Relaxed surfaces of ScAsO4 (Cmmm)

Miller indices refer to the conventional cell with roughly a = 6.6 Å, b = 6.4 Å, c = 3.0 Å. A slab's termination, or an adsorbate's site, needn't be the most stable one. Unless it was free, the lattice is the bulk crystal's, which may come from another functional.

A (111) slab (10 As, 40 O and 10 Sc atoms), relaxed in r2SCAN:
60
Lattice="5.4952 0 0 -0.43 9.2608 0 0 0 26.4487" pbc="T T F"
O 4.153 7.616 7.097
O 5.107 3.283 7.165
O 2.397 3.179 7.552
O 1.46 8.068 7.587
As 3.865 2.649 8.09
As 2.858 7.302 8.096
Sc 0.895 4.422 8.242
O 3.913 0.989 8.388
Sc -0.251 8.861 8.421
O 2.614 5.671 8.546
O 0.03 5.973 9.264
O 1.04 1.316 9.369
O 3.5 7.988 9.562
O 4.297 3.287 9.7
O 1.318 3.703 10.087
O 0.667 8.258 10.164
Sc 2.818 0.245 10.412
Sc 3.004 4.722 10.601
As 0.443 2.293 10.728
As 0.221 6.728 10.789
O 4.67 1.162 11.23
O 4.45 5.83 11.523
O 1.681 6.145 11.559
O 1.852 1.583 11.666
O 2.651 8.488 12.343
O 0.346 3.274 12.417
O 2.967 3.799 12.415
O 0.16 7.83 12.534
Sc 4.751 0.196 13.046
As 1.894 2.537 13.209
As 1.679 7.167 13.209
Sc 4.531 4.877 13.372
O 3.197 6.505 13.883
O 0.821 1.274 14.002
O 3.441 1.799 14.001
O 0.706 5.846 14.075
O 1.935 3.49 14.752
O 1.676 8.189 14.858
O 4.402 8.504 14.894
O 4.612 3.912 15.188
As 3.136 7.607 15.628
As 3.345 2.781 15.689
Sc 0.783 0.352 15.816
Sc 0.969 4.828 16.005
O 2.469 1.371 16.33
O 2.691 6.077 16.253
O 4.985 1.787 16.718
O -0.143 6.347 16.856
O 2.747 3.757 17.048
O 3.327 8.362 17.153
O 0.743 8.664 17.872
O -0.126 4.084 18.029
Sc 3.609 5.474 17.997
Sc 2.892 0.652 18.175
As -0.078 2.425 18.327
As 0.499 7.033 18.322
O 1.897 6.266 18.83
O 1.39 1.895 18.865
O 4.176 1.791 19.252
O 4.7 6.719 19.32
